Relaxed surfaces of Ge7Se7Hf6 (I4/mmm)

Miller indices refer to the conventional cell with roughly a = 3.7 Å, c = 56.4 Å. A slab's termination, or an adsorbate's site, needn't be the most stable one. Unless it was free, the lattice is the bulk crystal's, which may come from another functional.

A (001) slab (7 Ge, 6 Hf and 7 Se atoms), relaxed in r2SCAN+rVV10 with the first 12 atoms held:
20
Lattice="3.6869 0 0 0 3.6869 0 0 0 40.4429" pbc="T T F"
Hf 0 0 12.784
Se 1.843 1.843 13.755
Se 0 0 15.737
Hf 1.843 1.843 16.711
Ge 1.843 0 18.849
Ge 0 1.843 18.849
Hf 0 0 20.987
Se 1.843 1.843 21.961
Se 0 0 23.943
Hf 1.843 1.843 24.914
Ge 1.843 0 27.055
Ge 0 1.843 27.055
Se 0 0 7.414
Hf 1.843 1.843 8.516
Ge 1.843 0 10.637
Ge 0 1.843 10.637
Hf 0 0 29.157
Se 1.843 1.843 30.191
Ge 1.843 1.843 32.801
Se 0 0 32.891

A (118) slab (35 Ge, 30 Hf and 35 Se atoms), relaxed in r2SCAN+rVV10 with the first 33 atoms held:
100
Lattice="5.2141 0 0 2.607 30.0547 0 0 0 26.8848" pbc="T T F"
Hf 5.214 10.308 11.308
Se 5.214 17.996 11.372
Hf 2.607 18.907 11.709
Se 2.607 27.341 12.05
Ge 5.214 27.341 12.05
Hf 5.214 5.721 12.39
Se 2.607 6.631 12.727
Hf 2.607 14.319 12.791
Ge 1.304 3.261 12.87
Ge 3.911 3.261 12.87
Se 5.214 29.915 13.002
Se 5.214 15.232 13.129
Hf 5.214 22.895 13.184
Ge 1.304 11.861 13.272
Ge 3.911 11.861 13.272
Hf 5.214 0.828 13.36
Se 5.214 8.49 13.415
Se 2.607 23.862 13.542
Ge 3.911 20.462 13.674
Ge 6.518 20.462 13.674
Hf 2.607 9.404 13.753
Se 2.607 17.091 13.817
Hf 5.214 18.002 14.154
Ge 2.607 26.436 14.495
Se 5.214 26.436 14.495
Hf 2.607 4.816 14.835
Se 5.214 5.727 15.172
Hf 5.214 13.414 15.236
Ge 1.304 2.356 15.315
Ge 3.911 2.356 15.315
Se 2.607 29.011 15.447
Se 2.607 14.328 15.574
Hf 2.607 21.99 15.629
Se 2.607 8.41 7.678
Ge 1.311 5.076 7.893
Ge 3.903 5.076 7.893
Hf 5.214 7.532 7.872
Se 5.214 16.985 8.073
Se 2.607 1.596 8.244
Ge 1.293 13.659 8.269
Ge 3.921 13.659 8.269
Hf 2.607 16.11 8.273
Se 5.214 10.306 8.446
Se 2.607 25.382 8.514
Hf 5.214 2.609 8.63
Ge 3.906 22.218 8.687
Ge 6.523 22.218 8.687
Se 2.607 18.881 8.845
Hf 5.214 24.717 8.781
Hf 2.607 11.13 8.922
Se 5.214 27.434 9.143
Hf 5.214 19.702 9.32
Ge 2.607 27.806 9.419
Hf 2.607 6.676 9.988
Ge 1.309 4.222 10.386
Ge 3.905 4.222 10.386
Se 5.214 7.574 10.413
Hf 5.214 15.256 10.378
Se 5.214 0.727 10.584
Ge 1.298 12.792 10.754
Ge 3.916 12.792 10.754
Se 2.607 16.158 10.813
Hf 2.607 23.773 10.811
Hf 2.607 1.729 10.904
Se 2.607 9.406 10.975
Ge 3.911 21.359 11.163
Ge 6.517 21.359 11.163
Se 5.214 24.745 11.312
Se 2.607 7.568 15.731
Ge 1.299 10.935 15.793
Ge 3.915 10.935 15.793
Hf 5.214 29.987 15.78
Se 5.214 23.024 15.906
Se 5.214 16.173 16.14
Hf 5.214 8.468 16.167
Ge 3.903 19.531 16.18
Ge 6.525 19.531 16.18
Hf 2.607 17.076 16.571
Hf 5.214 4.007 17.208
Ge 5.214 25.695 17.414
Hf 2.607 12.602 17.624
Se 2.607 4.839 17.684
Ge 1.312 1.529 17.857
Ge 3.902 1.529 17.857
Hf 2.607 29.126 17.945
Hf 5.214 21.263 17.964
Se 2.607 26.23 17.968
Se 5.214 13.436 18.102
Se 5.214 28.376 18.086
Hf 2.607 7.613 18.27
Ge 1.294 10.067 18.276
Ge 3.92 10.067 18.276
Se 2.607 22.062 18.319
Se 5.214 6.736 18.467
Hf 5.214 16.23 18.677
Ge 3.905 18.698 18.673
Ge 6.523 18.698 18.673
Se 2.607 15.347 18.871
Se 5.214 23.719 19.31
Ge 2.607 24.275 19.662

A (107) slab (28 Ge, 24 Hf and 28 Se atoms), relaxed in r2SCAN+rVV10 with the first 30 atoms held:
80
Lattice="3.6869 0 0 -1.8435 31.0009 0 0 0 28.0156" pbc="T T F"
Ge 0 30.216 11.627
Ge 1.843 8.211 11.69
Ge 1.843 17.206 11.754
Hf 0 27.528 12.424
Hf 0 1.161 12.518
Hf 1.843 5.499 12.477
Hf 1.843 14.493 12.539
Ge 1.843 23.327 12.528
Hf 0 10.155 12.58
Hf 0 19.127 12.633
Ge 1.843 29.449 13.303
Ge 0 7.443 13.367
Ge 0 16.439 13.43
Se 0 3.846 13.747
Se 1.843 25.823 13.671
Se 0 12.843 13.811
Se 0 22.56 14.205
Se 1.843 1.277 14.598
Se 1.843 10.273 14.662
Se 1.843 19.297 14.738
Ge 1.843 6.676 15.043
Ge 0 28.681 14.979
Ge 1.843 15.672 15.106
Hf 1.843 3.965 15.829
Hf 0 25.994 15.776
Hf 0 8.62 15.933
Hf 1.843 12.958 15.891
Ge 1.843 21.793 15.881
Hf 1.843 30.628 15.87
Hf 0 17.592 15.985
Se 0 27.207 7.279
Se 1.843 4.468 7.839
Se 1.843 13.328 7.915
Ge 1.843 0.724 8.098
Ge 1.843 9.563 8.138
Se 1.843 21.946 8.077
Ge 1.843 18.295 8.153
Ge 1.843 25.761 8.407
Hf 0 2.877 9.126
Hf 0 29.111 9.142
Hf 1.843 6.933 9.245
Hf 0 11.75 9.191
Hf 0 20.531 9.189
Hf 1.843 15.787 9.332
Ge 0 0.133 9.787
Ge 0 9.006 9.84
Ge 0 17.858 9.911
Se 1.843 27.449 10.346
Se 0 5.377 10.457
Se 0 14.275 10.539
Se 0 24.399 11.048
Se 1.843 2.832 11.222
Se 1.843 11.764 11.281
Se 1.843 20.761 11.366
Ge 1.843 27.949 16.649
Ge 0 5.904 16.712
Ge 0 14.861 16.709
Se 1.843 24.411 17.046
Se 0 2.359 17.131
Se 0 11.292 17.198
Se 0 30.857 17.867
Se 1.843 8.741 17.956
Se 1.843 17.787 18.146
Se 0 21.767 18.398
Ge 0 27.267 18.494
Ge 1.843 5.111 18.565
Ge 1.843 13.981 18.575
Hf 0 15.962 19.071
Hf 1.843 29.352 19.068
Hf 1.843 2.37 19.22
Hf 0 7.174 19.161
Hf 0 24.595 19.189
Hf 1.843 11.242 19.288
Ge 1.843 21.209 20.045
Ge 1.843 26.812 20.207
Ge 0 4.558 20.269
Ge 0 13.447 20.278
Se 0 0.793 20.504
Se 0 9.675 20.573
Se 1.843 23.592 20.851

A (116) slab (35 Ge, 30 Hf and 35 Se atoms), relaxed in r2SCAN+rVV10 with the first 34 atoms held:
100
Lattice="5.2141 0 0 0 29.2525 0 0 0 27.0678" pbc="T T F"
Ge 1.304 3.234 11.34
Ge 3.911 3.234 11.34
Se 2.607 8.491 11.446
Hf 2.607 18.031 11.387
Hf 0 9.429 11.706
Se 0 29.109 11.756
Hf 2.607 0.851 12.031
Hf 0 22.129 12.524
Hf 2.607 13.55 12.849
Se 2.607 23.123 12.8
Se 0 14.488 13.11
Hf 0 4.948 13.168
Ge 1.304 19.745 13.216
Ge 3.911 19.745 13.216
Se 2.607 5.884 13.428
Ge 1.304 11.141 13.534
Ge 3.911 11.141 13.534
Se 0 25.767 13.534
Ge 2.607 25.767 13.534
Se 2.607 16.398 13.64
Ge 1.304 2.537 13.852
Ge 3.911 2.537 13.852
Hf 0 17.334 13.899
Se 0 7.794 13.958
Hf 2.607 8.732 14.218
Se 2.607 28.412 14.268
Hf 0 0.154 14.544
Hf 2.607 21.432 15.036
Se 0 22.426 15.312
Hf 0 12.853 15.362
Se 2.607 13.791 15.622
Hf 2.607 4.251 15.68
Ge 1.304 19.048 15.728
Ge 3.911 19.048 15.728
Se 2.607 24.167 7.511
Se 0 15.81 7.928
Hf 0 23.546 7.909
Ge 1.31 21.065 8.096
Ge 3.904 21.065 8.096
Se 0 26.28 8.051
Hf 2.607 14.953 8.197
Se 2.607 7.211 8.254
Ge 2.607 26.699 8.259
Ge 1.294 12.509 8.397
Ge 3.92 12.509 8.397
Hf 0 6.355 8.52
Se 2.607 17.762 8.539
Ge 1.306 3.91 8.761
Ge 3.908 3.91 8.761
Se 0 9.176 8.855
Hf 0 18.622 8.949
Hf 2.607 10.041 9.26
Se 2.607 0.461 9.358
Hf 0 1.537 9.65
Hf 2.607 22.898 10.056
Hf 0 14.278 10.367
Se 0 23.763 10.447
Ge 1.309 20.447 10.629
Ge 3.905 20.447 10.629
Hf 2.607 5.668 10.702
Se 2.607 15.215 10.724
Se 2.607 25.878 10.697
Ge 0 26.381 10.808
Ge 1.299 11.854 10.945
Ge 3.915 11.854 10.945
Se 0 6.611 11.045
Se 0 17.089 11.138
Se 0 5.193 15.93
Se 0 15.671 16.023
Ge 1.299 10.428 16.122
Ge 3.915 10.428 16.122
Se 2.607 7.067 16.344
Ge 0 25.154 16.26
Ge 1.309 1.835 16.439
Ge 3.905 1.835 16.439
Hf 2.607 16.614 16.366
Se 2.607 25.657 16.371
Se 0 27.772 16.621
Hf 0 8.004 16.701
Hf 2.607 28.637 17.012
Hf 0 20.745 17.418
Se 2.607 21.821 17.71
Hf 2.607 12.241 17.808
Hf 0 3.66 18.119
Se 0 13.106 18.213
Ge 1.306 18.372 18.307
Ge 3.908 18.372 18.307
Se 2.607 4.52 18.529
Hf 0 15.927 18.547
Ge 1.294 9.773 18.67
Ge 3.92 9.773 18.67
Se 2.607 15.071 18.814
Ge 2.607 24.835 18.809
Hf 2.607 7.329 18.871
Ge 1.31 1.217 18.972
Ge 3.904 1.217 18.972
Se 0 25.255 19.016
Se 0 6.472 19.139
Hf 0 27.989 19.158
Se 2.607 27.367 19.557

A (118) slab (35 Ge, 30 Hf and 35 Se atoms), relaxed in r2SCAN+rVV10 with the first 40 atoms held:
100
Lattice="5.2141 0 0 2.607 30.0547 0 0 0 27.7938" pbc="T T F"
Hf 5.214 3.912 11.596
Se 2.607 4.822 11.933
Hf 2.607 12.51 11.997
Ge 1.304 1.452 12.076
Ge 3.911 1.452 12.076
Se 5.214 28.106 12.208
Se 5.214 13.423 12.335
Hf 5.214 21.086 12.39
Ge 1.304 10.052 12.478
Ge 3.911 10.052 12.478
Se 5.214 6.681 12.621
Hf 2.607 29.073 12.566
Se 2.607 22.053 12.748
Ge 3.911 18.653 12.88
Ge 6.518 18.653 12.88
Hf 2.607 7.595 12.959
Se 2.607 15.282 13.023
Hf 5.214 16.193 13.36
Ge 2.607 24.627 13.7
Se 5.214 24.627 13.7
Hf 2.607 3.007 14.041
Se 5.214 3.918 14.378
Hf 5.214 11.605 14.442
Ge 1.304 0.547 14.521
Ge 3.911 0.547 14.521
Se 2.607 27.201 14.653
Se 2.607 12.519 14.78
Hf 2.607 20.181 14.835
Ge 1.304 9.148 14.923
Ge 3.911 9.148 14.923
Hf 5.214 28.169 15.011
Se 2.607 5.777 15.066
Se 5.214 21.149 15.193
Ge 3.911 17.748 15.325
Ge 6.518 17.748 15.325
Hf 5.214 6.69 15.404
Se 5.214 14.378 15.468
Hf 2.607 15.288 15.805
Se 2.607 23.723 16.145
Ge 5.214 23.723 16.145
Se 2.607 23.593 7.542
Ge 3.898 20.491 7.912
Ge 6.53 20.491 7.912
Hf 5.214 22.958 7.915
Se 2.607 17.164 8.099
Se 5.214 25.678 8.273
Ge 2.607 26.036 8.515
Hf 5.214 18.057 8.554
Se 5.214 5.66 9.278
Hf 2.607 4.773 9.424
Ge 1.3 2.315 9.534
Ge 3.914 2.315 9.534
Se 2.607 14.133 9.741
Hf 5.214 13.261 9.825
Ge 1.313 10.857 9.941
Ge 3.901 10.857 9.941
Se 2.607 28.897 9.87
Hf 2.607 22.113 10.005
Se 2.607 7.563 10.09
Hf 5.214 29.95 10.246
Ge 3.904 19.602 10.389
Ge 6.524 19.602 10.389
Se 5.214 16.147 10.463
Se 5.214 22.924 10.466
Hf 5.214 8.382 10.581
Hf 2.607 17.054 10.828
Se 2.607 25 10.844
Ge 5.214 25.504 10.965
Hf 5.214 2.11 16.509
Se 2.607 3 16.82
Se 5.214 26.306 16.872
Hf 2.607 10.74 16.986
Ge 3.908 29.683 17.035
Ge 6.52 29.683 17.035
Hf 5.214 19.32 17.16
Se 5.214 4.822 17.375
Ge 1.31 8.184 17.419
Ge 3.904 8.184 17.419
Se 5.214 11.633 17.353
Hf 2.607 27.251 17.382
Se 2.607 20.285 17.567
Hf 2.607 5.714 17.806
Ge 3.905 16.917 17.868
Ge 6.523 16.917 17.868
Hf 5.214 14.512 17.979
Se 2.607 13.643 18.057
Ge 2.607 23.11 18.68
Hf 2.607 1.269 18.876
Se 5.214 23.535 18.965
Hf 5.214 9.712 19.26
Se 5.214 2.077 19.356
Hf 5.214 26.274 19.397
Ge 3.907 28.795 19.499
Ge 6.521 28.795 19.499
Se 2.607 25.606 19.647
Se 2.607 10.608 19.713
Hf 5.214 4.827 19.916
Ge 1.317 7.261 19.908
Ge 3.897 7.261 19.908
Se 2.607 3.961 20.118

A (114) slab (28 Ge, 24 Hf and 28 Se atoms), relaxed in r2SCAN+rVV10 with the first 31 atoms held:
80
Lattice="5.2141 0 0 2.607 28.6657 0 0 0 25.7303" pbc="T T F"
Ge 3.911 21.216 10.961
Ge 6.518 21.216 10.961
Hf 5.214 15.013 11.139
Se 2.607 1.276 11.25
Se 2.607 15.97 11.316
Hf 5.214 2.291 11.437
Se 5.214 17.92 11.677
Hf 2.607 18.874 11.854
Ge 1.304 12.673 12.032
Ge 3.911 12.673 12.032
Hf 2.607 6.472 12.211
Se 5.214 7.427 12.387
Hf 5.214 23.056 12.627
Se 2.607 9.376 12.748
Se 2.607 24.07 12.815
Hf 5.214 10.334 12.925
Ge 1.304 4.13 13.103
Ge 3.911 4.13 13.103
Ge 2.607 26.769 13.314
Se 5.214 26.769 13.314
Ge 3.911 20.742 13.525
Ge 6.518 20.742 13.525
Hf 2.607 14.538 13.703
Se 5.214 0.802 13.813
Se 5.214 15.496 13.88
Hf 2.607 1.816 14.001
Se 2.607 17.445 14.241
Hf 5.214 18.4 14.417
Ge 1.304 12.199 14.596
Ge 3.911 12.199 14.596
Hf 5.214 5.998 14.774
Se 2.607 24.784 7.675
Se 2.607 0.301 7.786
Hf 5.214 23.9 7.96
Ge 2.607 28.38 7.994
Ge 3.907 21.556 8.331
Ge 6.521 21.556 8.331
Se 5.214 2.236 8.537
Se 5.214 16.328 8.56
Hf 2.607 15.489 8.864
Se 2.607 18.351 9.017
Hf 2.607 2.658 9.123
Ge 1.309 13.08 9.367
Ge 3.905 13.08 9.367
Hf 5.214 19.233 9.378
Se 2.607 7.883 9.62
Hf 5.214 7.071 9.911
Se 5.214 9.867 10.078
Hf 2.607 23.497 10.123
Ge 5.214 27.63 10.057
Ge 1.296 4.694 10.392
Ge 3.918 4.694 10.392
Hf 2.607 10.74 10.439
Se 5.214 24.6 10.398
Se 2.607 27.98 10.519
Se 2.607 6.966 14.932
Hf 2.607 22.625 15.084
Se 5.214 8.86 15.176
Se 5.214 23.593 15.322
Hf 2.607 9.832 15.452
Ge 1.306 3.678 15.699
Ge 3.908 3.678 15.699
Ge 5.214 26.406 15.705
Se 2.607 26.371 15.911
Hf 5.214 14.147 16.185
Ge 3.901 20.329 16.201
Ge 6.527 20.329 16.201
Se 2.607 0.394 16.35
Hf 5.214 1.352 16.446
Se 2.607 15.037 16.543
Hf 2.607 17.91 16.697
Se 5.214 17.066 16.993
Ge 1.298 11.772 17.231
Ge 3.916 11.772 17.231
Hf 2.607 5.627 17.253
Se 5.214 6.516 17.59
Hf 5.214 9.348 17.663
Se 2.607 8.53 18.013
Ge 1.302 3.209 18.231
Ge 3.912 3.209 18.231

A (112) slab (28 Ge, 24 Hf and 28 Se atoms), relaxed in r2SCAN+rVV10 with the first 31 atoms held:
80
Lattice="5.2141 0 0 0 28.3079 0 0 0 26.8327" pbc="T T F"
Se 2.607 8.481 11.273
Se 0 10.455 11.455
Hf 2.607 11.425 11.545
Hf 0 15.683 11.939
Se 2.607 16.652 12.028
Se 0 18.626 12.211
Ge 1.304 5.263 12.284
Ge 3.911 5.263 12.284
Hf 2.607 19.593 12.3
Hf 0 23.827 12.692
Se 2.607 24.855 12.787
Ge 1.304 13.434 13.04
Ge 3.911 13.434 13.04
Se 0 27.588 13.04
Ge 2.607 27.588 13.04
Se 2.607 2.013 13.292
Hf 0 3.04 13.387
Hf 2.607 7.274 13.779
Ge 1.304 21.605 13.795
Ge 3.911 21.605 13.795
Se 0 8.241 13.869
Se 2.607 10.215 14.051
Hf 0 11.185 14.141
Hf 2.607 15.443 14.535
Se 0 16.412 14.624
Se 2.607 18.386 14.807
Ge 1.304 5.023 14.88
Ge 3.911 5.023 14.88
Hf 0 19.353 14.896
Hf 2.607 23.587 15.288
Se 0 24.615 15.383
Se 0 26.852 7.155
Se 2.607 24.782 7.333
Ge 2.607 27.358 7.458
Hf 0 24.217 7.847
Se 2.607 2.69 8.162
Ge 1.31 21.89 8.501
Ge 3.904 21.89 8.501
Hf 0 3.466 8.676
Se 0 16.767 9.236
Se 2.607 18.79 9.519
Hf 2.607 15.967 9.618
Ge 1.308 5.629 9.66
Ge 3.906 5.629 9.66
Ge 0 27.559 9.667
Hf 0 19.685 9.788
Se 2.607 27.088 10.004
Hf 2.607 24.101 10.1
Ge 1.305 13.623 10.332
Ge 3.909 13.623 10.332
Se 0 25.024 10.274
Se 0 2.134 10.832
Hf 2.607 3.288 10.862
Ge 1.309 21.817 11.123
Ge 3.905 21.817 11.123
Hf 0 7.574 11.313
Ge 0 27.385 15.447
Ge 1.312 13.198 15.72
Ge 3.902 13.198 15.72
Se 2.607 27.397 15.663
Se 0 1.819 15.855
Hf 2.607 2.785 15.869
Hf 0 7.051 16.337
Se 2.607 8.061 16.361
Se 0 9.931 16.537
Ge 1.31 21.406 16.505
Ge 3.904 21.406 16.505
Hf 2.607 10.923 16.71
Hf 0 15.281 17.067
Hf 2.607 19.049 17.218
Se 2.607 16.195 17.336
Ge 1.316 4.725 17.562
Ge 3.898 4.725 17.562
Se 0 18.242 17.586
Ge 1.299 12.995 18.37
Ge 3.916 12.995 18.37
Hf 2.607 6.95 18.62
Hf 0 10.609 18.966
Se 0 7.659 19.154
Se 2.607 9.811 19.361

A (110) slab (28 Ge, 24 Hf and 28 Se atoms), relaxed in r2SCAN+rVV10 with the first 26 atoms held:
80
Lattice="5.2141 0 0 -2.607 28.1876 0 0 0 25.4282" pbc="T T F"
Ge 1.304 5.888 11.411
Ge 3.911 5.888 11.411
Ge -1.304 14.094 11.411
Ge 1.304 14.094 11.411
Ge -1.304 22.3 11.411
Ge 1.304 22.3 11.411
Ge 0 0 12.714
Se 2.607 0 12.714
Se 0 2.745 12.714
Hf 2.607 3.776 12.714
Hf 0 8.029 12.714
Se 2.607 8.999 12.714
Se 0 10.982 12.714
Hf 2.607 11.956 12.714
Hf 0 16.232 12.714
Se 2.607 17.206 12.714
Se 0 19.188 12.714
Hf 2.607 20.159 12.714
Hf 0 24.411 12.714
Se 2.607 25.443 12.714
Ge 1.304 5.888 14.018
Ge 3.911 5.888 14.018
Ge -1.304 14.094 14.018
Ge 1.304 14.094 14.018
Ge -1.304 22.3 14.018
Ge 1.304 22.3 14.018
Se 0 27.032 6.992
Ge 2.607 27.566 7.217
Se 2.607 24.972 7.257
Se 2.607 17.066 7.381
Se 0 19.196 7.365
Se 0 2.952 7.535
Hf 2.607 19.919 7.823
Hf 0 24.449 7.799
Hf 0 16.318 7.867
Hf 2.607 3.773 7.973
Ge -1.298 14.033 8.718
Ge 1.298 14.033 8.718
Ge -1.315 22.2 8.651
Ge 1.315 22.2 8.651
Ge 1.299 6.011 8.763
Ge 3.915 6.011 8.763
Ge 0 27.88 9.481
Se 2.607 27.457 9.765
Se 0 9.037 10.011
Se 2.607 10.973 10.007
Hf 2.607 16.24 10.145
Hf 0 20.127 10.134
Hf 2.607 24.438 10.07
Se 2.607 2.644 10.243
Hf 0 3.791 10.173
Hf 2.607 8.112 10.218
Hf 0 11.899 10.206
Se 0 17.248 10.214
Se 2.607 19.122 10.209
Se 0 25.364 10.184
Ge 0 28.097 15.133
Hf 0 3.771 15.21
Se 0 9.049 15.209
Se 2.607 10.924 15.206
Hf 2.607 16.286 15.225
Hf 0 20.102 15.223
Hf 2.607 24.46 15.2
Se 2.607 2.765 15.275
Hf 2.607 8.042 15.281
Hf 0 11.935 15.282
Se 0 25.392 15.28
Se 2.607 28.052 15.344
Se 0 17.218 15.42
Se 2.607 19.167 15.419
Ge -1.306 22.312 16.6
Ge 1.306 22.312 16.6
Ge 1.292 5.844 16.72
Ge 3.923 5.844 16.72
Ge 1.311 14.138 16.71
Ge 3.903 14.138 16.71
Hf 0 8.157 17.564
Hf 2.607 11.831 17.558
Se 2.607 8.914 18.026
Se 0 11.074 18.025
